Relaxed structures from a DFT study of N on P's site in InP (F-43m)

They can include metastable forms, forms that only their symmetry keeps from distorting, and reference structures, such as a clean host or a free molecule. Many lattices were held, and may come from another functional. Learned potentials proposed many of the starting structures, and made any amorphous part.

A supercell with the defect (32 In, 1 N and 31 P atoms), relaxed in r2SCAN:
64
Lattice="0 0 11.8134 0 11.8135 0 -11.8135 0 0" pbc="T T T"
In -0.006 0.004 0
In -5.907 5.904 0
In -0.03 5.878 0.005
In -8.833 8.891 0.008
In -2.953 8.869 0.003
In -5.735 0.17 0.172
In -3.129 2.783 0.173
P -10.331 1.478 1.477
N -4.428 1.475 1.479
P -7.324 4.374 1.482
P -1.533 4.371 1.473
P -10.336 7.381 1.475
P -4.426 7.383 1.481
P -7.324 10.393 1.476
P -1.532 10.397 1.481
In -3.124 0.175 2.782
In -5.735 2.784 2.778
In -0.007 2.955 2.949
In -8.834 5.88 2.945
In -0.029 8.887 2.942
In -8.849 0.005 2.953
In -2.953 5.897 2.954
In -5.904 8.871 2.953
P -7.322 1.483 4.374
P -1.533 1.476 4.373
P -10.333 4.424 4.427
P -4.434 4.371 4.373
P -7.378 7.381 4.425
P -1.479 7.384 4.428
P -10.338 10.342 4.423
P -4.426 10.397 4.374
In -5.907 0.005 5.9
In -0.029 0.009 5.877
In -8.835 2.945 5.879
In -2.956 2.955 5.898
In -5.902 5.878 5.877
In 0 5.907 5.906
In -8.862 8.864 5.901
In -2.965 8.887 5.878
P -10.335 1.474 7.385
P -4.428 1.478 7.387
P -7.38 4.424 7.383
P -1.48 4.424 7.386
P -10.337 7.387 7.383
P -4.431 7.381 7.384
P -7.377 10.34 7.385
P -1.484 10.342 7.382
In -8.832 0.005 8.888
In -2.954 0.005 8.872
In -0.029 2.945 8.885
In -5.907 2.957 8.869
In -8.863 5.912 8.858
In -2.961 5.881 8.886
In -5.899 8.891 8.887
In -0.005 8.865 8.858
P -10.337 4.424 10.34
P -7.378 7.387 10.342
P -1.481 7.382 10.342
P -10.334 10.34 10.343
P -7.323 1.468 10.395
P -1.533 1.482 10.399
P -4.423 4.374 10.397
P -4.43 10.393 10.397
In -8.849 2.955 11.808

A supercell with the defect (32 In, 1 N and 31 P atoms), relaxed in HSE06:
64
Lattice="0 0 11.8134 0 11.8135 0 -11.8135 0 0" pbc="T T T"
In -0.008 0.005 0.001
In -5.907 5.902 0
In -0.029 5.878 0.006
In -8.833 8.891 0.008
In -2.953 8.87 0.004
In -5.735 0.171 0.172
In -3.13 2.783 0.174
P -10.332 1.479 1.477
N -4.429 1.475 1.476
P -7.323 4.373 1.482
P -1.534 4.371 1.473
P -10.336 7.382 1.476
P -4.427 7.382 1.48
P -7.322 10.394 1.476
P -1.533 10.398 1.481
In -3.126 0.178 2.78
In -5.731 2.782 2.776
In -0.008 2.955 2.95
In -8.833 5.88 2.945
In -0.028 8.888 2.942
In -8.848 0.006 2.952
In -2.953 5.897 2.954
In -5.902 8.87 2.954
P -7.32 1.483 4.372
P -1.533 1.476 4.372
P -10.333 4.424 4.427
P -4.433 4.37 4.373
P -7.377 7.382 4.425
P -1.48 7.385 4.427
P -10.338 10.343 4.422
P -4.425 10.398 4.373
In -5.906 0.004 5.899
In -0.029 0.009 5.878
In -8.834 2.944 5.878
In -2.956 2.954 5.898
In -5.902 5.878 5.878
In -0.001 5.907 5.906
In -8.862 8.864 5.901
In -2.964 8.887 5.879
P -10.335 1.474 7.385
P -4.428 1.477 7.387
P -7.38 4.424 7.383
P -1.48 4.424 7.386
P -10.338 7.387 7.383
P -4.431 7.381 7.384
P -7.377 10.341 7.385
P -1.484 10.343 7.382
In -8.832 0.005 8.888
In -2.954 0.005 8.872
In -0.028 2.945 8.886
In -5.907 2.955 8.87
In -8.863 5.912 8.857
In -2.961 5.879 8.886
In -5.899 8.89 8.887
In -0.005 8.865 8.86
P -10.337 4.424 10.34
P -7.379 7.387 10.342
P -1.482 7.381 10.343
P -10.335 10.341 10.344
P -7.323 1.468 10.395
P -1.534 1.483 10.399
P -4.424 4.373 10.397
P -4.431 10.394 10.397
In -8.848 2.955 11.81

A supercell with the defect (32 In, 1 N and 31 P atoms), relaxed in PBEsol:
64
Lattice="0 0 11.8134 0 11.8135 0 -11.8135 0 0" pbc="T T T"
In -0.006 0.006 0
In -5.907 5.904 0
In -0.029 5.878 0.004
In -8.833 8.891 0.009
In -2.953 8.869 0.003
In -5.731 0.172 0.175
In -3.129 2.783 0.174
P -10.331 1.479 1.477
N -4.427 1.476 1.479
P -7.323 4.374 1.483
P -1.534 4.371 1.472
P -10.336 7.381 1.475
P -4.426 7.382 1.481
P -7.322 10.394 1.476
P -1.532 10.398 1.479
In -3.124 0.175 2.781
In -5.733 2.783 2.777
In -0.008 2.955 2.949
In -8.834 5.88 2.946
In -0.029 8.887 2.941
In -8.847 0.006 2.953
In -2.953 5.896 2.954
In -5.903 8.87 2.953
P -7.321 1.483 4.373
P -1.533 1.476 4.372
P -10.334 4.424 4.427
P -4.433 4.37 4.373
P -7.378 7.381 4.425
P -1.48 7.385 4.427
P -10.338 10.343 4.421
P -4.426 10.398 4.373
In -5.907 0.006 5.9
In -0.029 0.008 5.877
In -8.835 2.945 5.878
In -2.957 2.953 5.899
In -5.902 5.878 5.877
In -0.001 5.908 5.906
In -8.862 8.865 5.9
In -2.965 8.887 5.878
P -10.334 1.474 7.385
P -4.429 1.477 7.389
P -7.381 4.424 7.383
P -1.48 4.424 7.385
P -10.338 7.389 7.382
P -4.432 7.381 7.384
P -7.377 10.34 7.384
P -1.485 10.343 7.382
In -8.832 0.003 8.888
In -2.954 0.005 8.874
In -0.029 2.945 8.885
In -5.911 2.955 8.872
In -8.864 5.913 8.856
In -2.961 5.879 8.886
In -5.899 8.891 8.888
In -0.006 8.866 8.859
P -10.337 4.424 10.339
P -7.379 7.388 10.341
P -1.481 7.381 10.342
P -10.335 10.34 10.343
P -7.323 1.465 10.397
P -1.533 1.483 10.399
P -4.424 4.373 10.397
P -4.431 10.393 10.398
In -8.847 2.955 11.809

A supercell with the defect (32 In, 1 N and 31 P atoms), relaxed in RPBE:
64
Lattice="0 0 11.8134 0 11.8135 0 -11.8135 0 0" pbc="T T T"
In -0.006 0.005 0
In -5.907 5.904 0
In -0.029 5.879 0.006
In -8.833 8.89 0.011
In -2.953 8.869 0.003
In -5.737 0.169 0.17
In -3.124 2.79 0.166
P -10.331 1.478 1.477
N -4.426 1.477 1.479
P -7.325 4.375 1.483
P -1.533 4.372 1.47
P -10.336 7.381 1.476
P -4.426 7.382 1.481
P -7.323 10.393 1.474
P -1.531 10.396 1.483
In -3.118 0.173 2.787
In -5.738 2.79 2.782
In -0.007 2.956 2.949
In -8.835 5.879 2.944
In -0.029 8.887 2.941
In -8.848 0.005 2.953
In -2.953 5.897 2.954
In -5.904 8.87 2.954
P -7.322 1.485 4.374
P -1.531 1.475 4.375
P -10.334 4.424 4.427
P -4.436 4.372 4.374
P -7.378 7.381 4.425
P -1.479 7.384 4.427
P -10.338 10.342 4.423
P -4.423 10.397 4.374
In -5.907 0.005 5.9
In -0.028 0.01 5.878
In -8.836 2.943 5.878
In -2.957 2.955 5.899
In -5.901 5.879 5.878
In -0.001 5.908 5.906
In -8.862 8.864 5.9
In -2.966 8.887 5.878
P -10.334 1.473 7.386
P -4.429 1.477 7.388
P -7.381 4.425 7.382
P -1.479 4.424 7.386
P -10.337 7.388 7.383
P -4.431 7.381 7.384
P -7.377 10.339 7.384
P -1.484 10.342 7.382
In -8.832 0.004 8.888
In -2.954 0.004 8.872
In -0.028 2.943 8.884
In -5.911 2.955 8.869
In -8.863 5.913 8.858
In -2.963 5.879 8.885
In -5.896 8.89 8.887
In -0.006 8.865 8.859
P -10.338 4.424 10.339
P -7.379 7.388 10.341
P -1.481 7.381 10.342
P -10.335 10.339 10.343
P -7.324 1.464 10.395
P -1.531 1.484 10.397
P -4.423 4.375 10.394
P -4.433 10.393 10.397
In -8.849 2.955 11.808
